Relaxed surfaces of Sc3ZnN (Pm-3m)

Miller indices refer to the conventional cell with roughly a = 4.4 Å. A slab's termination, or an adsorbate's site, needn't be the most stable one. Unless it was free, the lattice is the bulk crystal's, which may come from another functional.

A (100) slab (4 N, 12 Sc and 4 Zn atoms), relaxed in r2SCAN with the first 10 atoms held:
20
Lattice="4.3867 0 0 0 4.3867 0 0 0 30.2533" pbc="T T F"
Zn 0 0 11.837
Sc 2.193 2.193 11.837
Sc 2.193 0 14.03
Sc 0 2.193 14.03
N 2.193 2.193 14.03
Zn 0 0 16.223
Sc 2.193 2.193 16.223
Sc 2.193 0 18.417
Sc 0 2.193 18.417
N 2.193 2.193 18.417
Sc 2.193 2.193 7.534
Zn 0 0 7.842
N 2.193 2.193 9.645
Sc 2.193 0 9.683
Sc 0 2.193 9.683
Zn 0 0 20.614
Sc 2.193 2.193 20.616
Sc 2.193 0 22.81
Sc 0 2.193 22.81
N 2.193 2.193 22.771

A (110) slab (5 N, 15 Sc and 5 Zn atoms), relaxed in r2SCAN:
25
Lattice="4.3867 0 0 0 6.2037 0 0 0 30.4092" pbc="T T F"
Sc 2.193 1.943 7.91
N 2.193 0.121 8.971
Sc 0 6.149 8.967
Zn 0 2.894 9.232
Sc 2.193 4.477 10.33
Sc 2.193 1.349 10.762
Sc 0 3.122 12.101
N 2.193 3.099 12.105
Zn 0 6.168 12.124
Sc 2.193 4.707 13.595
Sc 2.193 1.62 13.72
N 2.193 0.01 15.205
Zn 0 3.124 15.205
Sc 0 6.19 15.205
Sc 2.193 1.62 16.689
Sc 2.193 4.707 16.815
Sc 0 3.122 18.308
N 2.193 3.099 18.304
Zn 0 6.168 18.285
Sc 2.193 1.349 19.647
Sc 2.193 4.477 20.079
Zn 0 2.894 21.178
N 2.193 0.121 21.438
Sc 0 6.149 21.442
Sc 2.193 1.943 22.499

A (310) slab (8 N, 24 Sc and 8 Zn atoms), relaxed in r2SCAN with the first 15 atoms held:
40
Lattice="4.3867 0 0 0 13.8719 0 0 0 25.3039" pbc="T T F"
Zn 0 1.387 10.918
Sc 0 8.323 10.918
N 2.193 8.323 10.918
Sc 2.193 6.242 11.612
Sc 2.193 13.178 11.612
Sc 0 4.162 12.305
N 2.193 4.162 12.305
Zn 0 11.097 12.305
Sc 2.193 2.081 12.999
Sc 2.193 9.017 12.999
Sc 0 0 13.692
N 2.193 0 13.692
Zn 0 6.936 13.692
Sc 2.193 4.855 14.386
Sc 2.193 11.791 14.386
Sc 2.193 4.776 7.596
Sc 2.193 11.507 7.59
Sc 0 2.734 8.225
N 2.193 2.808 8.161
Zn 0 9.874 8.532
Sc 2.193 0.718 8.839
Sc 2.193 7.832 8.836
Zn 0 5.545 9.465
N 2.193 12.505 9.478
Sc 0 12.516 9.56
Sc 2.193 3.434 10.266
Sc 2.193 10.448 10.353
Zn 0 2.775 15.057
Sc 0 9.733 15.058
N 2.193 9.726 15.087
Sc 2.193 0.553 15.87
Sc 2.193 7.631 15.868
Zn 0 12.407 16.21
N 2.193 5.5 16.418
Sc 0 5.565 16.515
Sc 2.193 3.417 17.095
Sc 2.193 10.549 17.085
Zn 0 8.621 17.514
N 2.193 1.464 17.744
Sc 0 1.274 17.821

A (210) slab (6 N, 18 Sc and 6 Zn atoms), relaxed in r2SCAN with the first 10 atoms held:
30
Lattice="4.3867 0 0 0 9.8089 0 0 0 25.6898" pbc="T T F"
Sc 2.193 0 11.374
Sc 0 4.904 11.374
N 2.193 4.904 11.374
Sc 2.193 2.943 12.354
Zn 0 7.847 12.354
Sc 0 0.981 13.335
N 2.193 0.981 13.335
Sc 2.193 5.885 13.335
Zn 0 3.924 14.316
Sc 2.193 8.828 14.316
Sc 0 3.126 7.454
N 2.193 2.907 7.574
Sc 2.193 7.458 7.638
Sc 2.193 1.051 8.45
Zn 0 5.986 8.689
Sc 2.193 4.093 9.305
N 2.193 8.798 9.346
Sc 0 8.793 9.43
Zn 0 1.934 10.391
Sc 2.193 6.92 10.534
Sc 2.193 2.004 15.246
Sc 0 6.86 15.252
N 2.193 6.888 15.291
Zn 0 0.017 16.332
Sc 2.193 4.9 16.346
N 2.193 2.843 17.238
Sc 0 2.982 17.221
Sc 2.193 7.778 17.215
Zn 0 5.941 17.822
Sc 2.193 1.039 18.093
